Relaxed surfaces of Hf2Zr2O (P4/mmm)

Miller indices refer to the conventional cell with roughly a = 4.6 Å, c = 4.4 Å. A slab's termination, or an adsorbate's site, needn't be the most stable one. Unless it was free, the lattice is the bulk crystal's, which may come from another functional.

A (111) slab (16 Hf, 8 O and 16 Zr atoms), relaxed in RPBE:
40
Lattice="6.438 0 0 0.1251 11.2223 0 0 0 25.5455" pbc="T T F"
O 4.82 0.941 7.857
Hf 3.207 1.863 8.745
Zr 0.024 1.89 8.794
Zr 1.618 4.637 8.837
Hf 4.927 4.723 8.932
Hf 0.099 7.501 8.886
Zr 3.321 7.538 8.894
Zr 4.932 10.276 8.852
Hf 1.76 10.205 8.988
O 1.697 2.753 10.11
O 4.985 8.403 10.174
Hf 1.759 6.5 11.343
Zr 1.696 0.879 11.435
Hf 0.112 3.696 11.429
Zr 3.344 3.697 11.407
Hf 4.925 0.885 11.482
Zr 4.973 6.51 11.46
Zr 0.174 9.316 11.489
Hf 3.392 9.313 11.479
O 4.98 4.611 12.746
O 1.834 10.231 12.799
Hf 1.764 2.734 14.063
Zr 4.993 2.74 14.11
Zr 0.201 5.525 14.056
Hf 3.421 5.528 14.066
Zr 1.84 8.331 14.086
Hf 0.263 11.145 14.116
Zr 3.47 11.144 14.138
Hf 5.055 8.341 14.202
O 4.992 0.866 15.435
O 1.829 6.438 15.371
Hf 5.053 4.636 16.558
Hf 1.886 10.118 16.614
Zr 1.882 4.565 16.693
Hf 0.277 7.34 16.66
Zr 3.493 7.303 16.651
Zr 5.195 10.204 16.708
Zr 0.226 1.729 16.752
Hf 3.481 1.756 16.8
O 1.868 2.678 17.689

A (111) slab with H added as an adsorbate (1 H, 16 Hf, 8 O and 16 Zr atoms), relaxed in RPBE with the first 21 atoms held:
41
Lattice="6.438 0 0 0.1251 11.2223 0 0 0 25.5455" pbc="T T F"
O 4.82 0.941 6.607
Zr 0.024 1.89 7.544
Hf 3.207 1.863 7.495
Zr 1.618 4.637 7.587
Hf 0.099 7.501 7.636
Zr 3.321 7.538 7.644
Zr 4.932 10.276 7.602
Hf 4.927 4.723 7.682
Hf 1.76 10.205 7.738
O 1.697 2.753 8.86
O 4.985 8.403 8.924
Hf 1.759 6.5 10.093
Zr 1.696 0.879 10.185
Hf 4.925 0.885 10.232
Hf 0.112 3.696 10.179
Zr 3.344 3.697 10.157
Zr 4.973 6.51 10.21
Zr 0.174 9.316 10.239
Hf 3.392 9.313 10.229
O 4.98 4.611 11.496
O 1.834 10.231 11.549
Hf 1.763 2.734 12.816
Zr 0.208 5.528 12.815
Hf 3.423 5.529 12.831
Zr 1.84 8.33 12.846
Zr 4.992 2.731 12.858
Hf 5.058 8.338 12.913
Hf 0.26 11.142 12.869
Zr 3.468 11.141 12.892
O 1.836 6.446 14.143
O 4.989 0.854 14.198
Hf 5.063 4.604 15.291
Hf 0.241 7.374 15.396
Zr 3.527 7.356 15.405
Hf 1.881 10.14 15.353
Zr 0.226 1.712 15.5
Hf 3.478 1.742 15.548
Zr 1.877 4.586 15.453
Zr 5.184 10.141 15.453
O 1.868 2.685 16.425
H 5.133 8.274 16.501

A (111) slab with H added as an adsorbate (1 H, 16 Hf, 8 O and 16 Zr atoms), relaxed in RPBE with the first 21 atoms held:
41
Lattice="6.438 0 0 0.1251 11.2223 0 0 0 25.5455" pbc="T T F"
O 4.82 0.941 6.607
Zr 0.024 1.89 7.544
Hf 3.207 1.863 7.495
Zr 1.618 4.637 7.587
Hf 0.099 7.501 7.636
Zr 3.321 7.538 7.644
Zr 4.932 10.276 7.602
Hf 4.927 4.723 7.682
Hf 1.76 10.205 7.738
O 1.697 2.753 8.86
O 4.985 8.403 8.924
Hf 1.759 6.5 10.093
Zr 1.696 0.879 10.185
Hf 4.925 0.885 10.232
Hf 0.112 3.696 10.179
Zr 3.344 3.697 10.157
Zr 4.973 6.51 10.21
Zr 0.174 9.316 10.239
Hf 3.392 9.313 10.229
O 4.98 4.611 11.496
O 1.834 10.231 11.549
Hf 1.76 2.731 12.813
Zr 0.184 5.526 12.814
Hf 3.408 5.516 12.81
Zr 1.84 8.332 12.831
Zr 4.989 2.74 12.856
Zr 3.471 11.149 12.875
Hf 0.276 11.153 12.872
Hf 5.057 8.345 12.987
O 1.82 6.425 14.114
O 4.985 0.871 14.178
Hf 5.049 4.651 15.313
Zr 3.476 7.289 15.374
Hf 0.345 7.373 15.414
Hf 1.893 10.108 15.382
Zr 0.209 1.779 15.491
Hf 3.467 1.772 15.538
Zr 1.866 4.581 15.482
Zr 5.202 10.272 15.457
O 1.862 2.687 16.449
H 0.303 9.19 16.458
